Relaxed point defects in VAs2O5 (C2/c)

Each is one defect in a periodic cell, named by the atoms that it adds and removes. Nearby atoms may have rearranged, and its site needn't be the most stable one. Unless it was free, the lattice is the bulk crystal's, which may come from another functional.

One As vacancy (As15O40V8, net moment 1 μB), relaxed in r2SCAN+U:
63
Lattice="8.5706 -2.3055 5.2299 -0.6696 -9.222 5.3992 0.0001 -18.444 0" pbc="T T T"
V -0.027 -16.6 1.32
O -0.013 -18.182 1.355
O -0.051 -9.157 1.437
V -0.093 -7.565 1.429
O -0.112 -4.52 1.388
O 0.813 -20.809 2.748
O 0.996 -16.125 2.889
O 0.821 -11.572 2.949
O 0.983 -6.915 2.975
O 4.954 -3.998 3.145
As 3.187 -3.546 3.15
As 2.549 -17.009 3.317
O 5.242 -18.266 3.433
As 2.402 -12.36 3.353
O 5.315 -8.887 3.412
O 5.222 -13.354 3.483
As 2.535 -7.716 3.473
V -0.477 -24.705 4.119
V -0.451 -15.519 4.099
O -0.452 -13.931 4.111
O 2.945 -11.093 4.516
O 3.257 -20.913 4.622
O 3.074 -15.876 4.628
As 5.718 -14.651 4.63
O 3.198 -6.495 4.606
As 5.821 -19.402 4.709
As 5.815 -10.086 4.677
O 7.324 -18.447 5.137
O 7.274 -13.858 5.084
O 7.385 -9.301 5.103
O 7.388 -4.634 5.174
O 0.585 -20.803 5.527
O 0.565 -25.336 5.628
O 0.644 -16.13 5.63
O 0.577 -11.605 5.567
As 2.19 -20.053 5.82
As 2.042 -10.578 5.988
O 4.922 -18.799 6.139
As 2.173 -15.291 6.082
O 4.82 -14.047 6.06
O 4.914 -9.439 6.095
As 2.801 -24.208 6.198
O 4.553 -23.812 6.464
O 8.341 -16.013 6.61
V 8.365 -14.427 6.597
V 8.385 -5.241 6.653
As 5.271 -22.396 7.235
As 5.412 -12.807 7.229
O 2.838 -11.644 7.157
O 2.618 -21.039 7.282
As 5.49 -17.55 7.34
O 2.716 -16.471 7.335
O 2.877 -25.623 7.372
As 5.496 -8.354 7.425
O 6.855 -23.205 7.723
O 7.068 -18.369 7.749
O 6.86 -13.819 7.82
O 7.027 -9.252 7.824
V 8.02 -22.54 9.215
O 8.009 -20.949 9.223
O 8.009 -25.424 9.293
V 7.874 -13.403 9.368
O 7.895 -11.821 9.362
